Relaxed structures: Pnma GeS(100) on P63/mmc MoS2(0001)

4 cells of GeS(100) on 7 of MoS2(0001), with [021] along [5-4-10]; the film is strained by +1.0% and −4.8% in the plane and +0.7% along its normal. The learned potential PET-MAD placed the film on the substrate, for up to three pairs of terminations. DFT then relaxed up to 6 Å on each side of the interface, with the rest of the substrate held and the rest of the film rigid, and the same atoms of each slab alone.

The interface (40 Ge, 28 Mo and 96 S atoms), relaxed in r2SCAN+rVV10:
164
Lattice="-1.5874 8.2483 0 -6.3495 -5.4989 0 0 0 64" pbc="T T F"
S -6.351 -1.832 7.622
S -3.176 -1.832 7.622
S -4.763 0.918 7.622
S -1.589 0.918 7.622
S -6.351 3.667 7.622
S -3.176 3.667 7.622
S -1.589 6.417 7.622
Mo -6.352 -3.666 9.178
Mo -4.764 -0.916 9.178
Mo -1.59 -0.916 9.178
Mo -6.352 1.833 9.178
Mo -3.177 1.833 9.178
Mo -4.764 4.583 9.178
Mo -1.59 4.583 9.178
S -6.352 -1.831 10.733
S -3.177 -1.831 10.733
S -4.764 0.918 10.733
S -1.589 0.918 10.733
S -6.352 3.668 10.733
S -3.177 3.668 10.733
S -1.589 6.417 10.733
S -6.349 -3.666 13.783
S -4.762 -0.916 13.783
S -1.587 -0.916 13.783
S -6.349 1.833 13.783
S -3.175 1.833 13.783
S -4.762 4.582 13.783
S -1.587 4.582 13.783
Mo -6.349 -1.833 15.339
Mo -3.175 -1.833 15.339
Mo -4.762 0.916 15.339
Mo -1.587 0.916 15.339
Mo -6.349 3.666 15.339
Mo -3.175 3.666 15.339
Mo -1.587 6.415 15.339
S -6.349 -3.666 16.895
S -4.762 -0.916 16.895
S -1.587 -0.916 16.895
S -6.349 1.833 16.895
S -3.175 1.833 16.895
S -4.762 4.582 16.895
S -1.587 4.582 16.895
S -6.349 -1.833 19.984
S -3.175 -1.833 19.984
S -4.762 0.916 19.984
S -1.587 0.916 19.984
S -6.349 3.666 19.984
S -3.175 3.666 19.984
S -1.587 6.415 19.984
Mo -6.349 -3.666 21.54
Mo -4.762 -0.916 21.54
Mo -1.587 -0.916 21.54
Mo -6.349 1.833 21.54
Mo -3.175 1.833 21.54
Mo -4.762 4.582 21.54
Mo -1.587 4.582 21.54
S -6.349 -1.833 23.096
S -3.175 -1.833 23.096
S -4.762 0.916 23.096
S -1.587 0.916 23.096
S -6.349 3.666 23.096
S -3.175 3.666 23.096
S -1.587 6.415 23.096
S -6.346 -3.663 26.174
S -4.758 -0.91 26.178
S -1.587 -0.912 26.177
S -6.347 1.836 26.178
S -3.175 1.837 26.176
S -4.758 4.588 26.175
S -1.584 4.588 26.174
Mo -6.345 -1.83 27.728
Mo -3.172 -1.829 27.734
Mo -4.76 0.92 27.736
Mo -1.588 0.92 27.73
Mo -6.344 3.669 27.73
Mo -3.171 3.67 27.729
Mo -1.589 6.418 27.733
S -6.346 -3.662 29.277
S -4.76 -0.915 29.293
S -1.589 -0.91 29.29
S -6.353 1.839 29.285
S -3.172 1.843 29.287
S -4.753 4.586 29.289
S -1.581 4.583 29.286
Ge -6.651 -2.521 32.334
Ge -3.488 0.196 32.32
Ge -5.858 2.963 32.327
Ge -2.692 5.712 32.326
S -3.51 -2.216 32.59
S -5.886 0.541 32.587
S -0.326 0.55 32.575
S -2.712 3.293 32.577
S -6.283 -2.203 34.696
S -3.101 0.548 34.678
S -5.486 3.293 34.689
S -2.31 6.05 34.685
Ge -0.706 0.221 34.944
Ge -3.089 2.964 34.948
Ge -3.887 -2.537 34.962
Ge -6.265 0.219 34.958
Ge -4.331 -0.543 37.617
Ge -6.712 2.207 37.617
Ge -1.156 2.207 37.617
Ge -3.537 4.956 37.617
S -5.117 -3.627 37.902
S -1.942 -0.877 37.902
S -4.324 1.872 37.902
S -1.149 4.621 37.902
S -4.718 -0.877 40.002
S -7.099 1.872 40.002
S -1.543 1.872 40.002
S -3.925 4.622 40.002
Ge -4.725 -3.291 40.289
Ge -7.106 -0.542 40.289
Ge -1.55 -0.542 40.289
Ge -3.931 2.207 40.289
Ge -6.698 -2.547 42.91
Ge -3.523 0.202 42.91
Ge -5.904 2.952 42.91
Ge -2.729 5.701 42.91
S -3.531 -2.213 43.198
S -5.912 0.537 43.198
S -0.357 0.537 43.198
S -2.738 3.286 43.198
S -6.307 -2.216 45.296
S -3.133 0.534 45.296
S -5.514 3.283 45.296
S -2.339 6.033 45.296
Ge -3.92 -2.549 45.585
Ge -6.301 0.2 45.585
Ge -0.745 0.2 45.585
Ge -3.126 2.95 45.585
Ge -4.331 -0.543 48.209
Ge -6.712 2.207 48.209
Ge -1.156 2.207 48.209
Ge -3.537 4.956 48.209
S -5.117 -3.627 48.495
S -1.942 -0.877 48.495
S -4.324 1.872 48.495
S -1.149 4.621 48.495
S -4.718 -0.877 50.594
S -7.099 1.872 50.594
S -1.543 1.872 50.594
S -3.925 4.622 50.594
Ge -4.725 -3.291 50.881
Ge -7.106 -0.542 50.881
Ge -1.55 -0.542 50.881
Ge -3.931 2.207 50.881
Ge -6.583 -2.493 53.633
Ge -3.408 0.256 53.633
Ge -5.789 3.006 53.633
Ge -2.614 5.755 53.633
S -3.424 -2.163 53.915
S -5.805 0.586 53.915
S -0.249 0.586 53.915
S -2.63 3.336 53.915
S -6.193 -2.159 55.985
S -3.019 0.59 55.985
S -5.4 3.34 55.985
S -2.225 6.089 55.985
Ge -3.794 -2.484 56.277
Ge -6.175 0.265 56.277
Ge -0.619 0.265 56.277
Ge -3.001 3.015 56.277

The strained slab of Pnma GeS(100) alone (40 Ge and 40 S atoms), relaxed in r2SCAN+rVV10:
80
Lattice="-1.5874 8.2483 0 -6.3495 -5.4989 0 0 0 38.4" pbc="T T F"
Ge -6.627 -2.515 7.219
Ge -3.453 0.236 7.217
Ge -5.833 2.984 7.219
Ge -2.66 5.734 7.218
S -3.467 -2.177 7.5
S -5.848 0.571 7.498
S -0.29 0.571 7.5
S -2.672 3.321 7.499
S -6.252 -2.186 9.569
S -3.076 0.564 9.567
S -5.459 3.314 9.568
S -2.283 6.062 9.568
Ge -3.858 -2.521 9.857
Ge -6.239 0.227 9.855
Ge -0.683 0.227 9.857
Ge -3.065 2.977 9.856
Ge -4.355 -0.581 12.569
Ge -6.736 2.168 12.569
Ge -1.181 2.168 12.569
Ge -3.562 4.918 12.569
S -5.141 -3.665 12.855
S -1.967 -0.916 12.855
S -4.348 1.833 12.855
S -1.173 4.583 12.855
S -4.742 -0.916 14.954
S -7.124 1.834 14.954
S -1.568 1.834 14.954
S -3.949 4.583 14.954
Ge -4.749 -3.33 15.241
Ge -7.13 -0.581 15.241
Ge -1.575 -0.581 15.241
Ge -3.956 2.169 15.241
Ge -6.722 -2.586 17.863
Ge -3.547 0.164 17.863
Ge -5.929 2.913 17.863
Ge -2.754 5.663 17.863
S -3.556 -2.251 18.15
S -5.937 0.498 18.15
S -0.381 0.498 18.15
S -2.762 3.247 18.15
S -6.332 -2.254 20.248
S -3.157 0.495 20.248
S -5.538 3.245 20.248
S -2.363 5.994 20.248
Ge -3.944 -2.588 20.537
Ge -6.325 0.162 20.537
Ge -0.769 0.162 20.537
Ge -3.15 2.911 20.537
Ge -4.355 -0.581 23.161
Ge -6.736 2.168 23.161
Ge -1.181 2.168 23.161
Ge -3.562 4.918 23.161
S -5.141 -3.665 23.447
S -1.967 -0.916 23.447
S -4.348 1.833 23.447
S -1.173 4.583 23.447
S -4.742 -0.916 25.547
S -7.124 1.834 25.547
S -1.568 1.834 25.547
S -3.949 4.583 25.547
Ge -4.749 -3.33 25.834
Ge -7.13 -0.581 25.834
Ge -1.575 -0.581 25.834
Ge -3.956 2.169 25.834
Ge -6.607 -2.532 28.585
Ge -3.432 0.218 28.585
Ge -5.813 2.967 28.585
Ge -2.639 5.717 28.585
S -3.448 -2.202 28.867
S -5.829 0.548 28.867
S -0.274 0.548 28.867
S -2.655 3.297 28.867
S -6.218 -2.198 30.937
S -3.043 0.552 30.937
S -5.424 3.301 30.937
S -2.249 6.05 30.937
Ge -3.818 -2.523 31.23
Ge -6.199 0.227 31.23
Ge -0.644 0.227 31.23
Ge -3.025 2.976 31.23
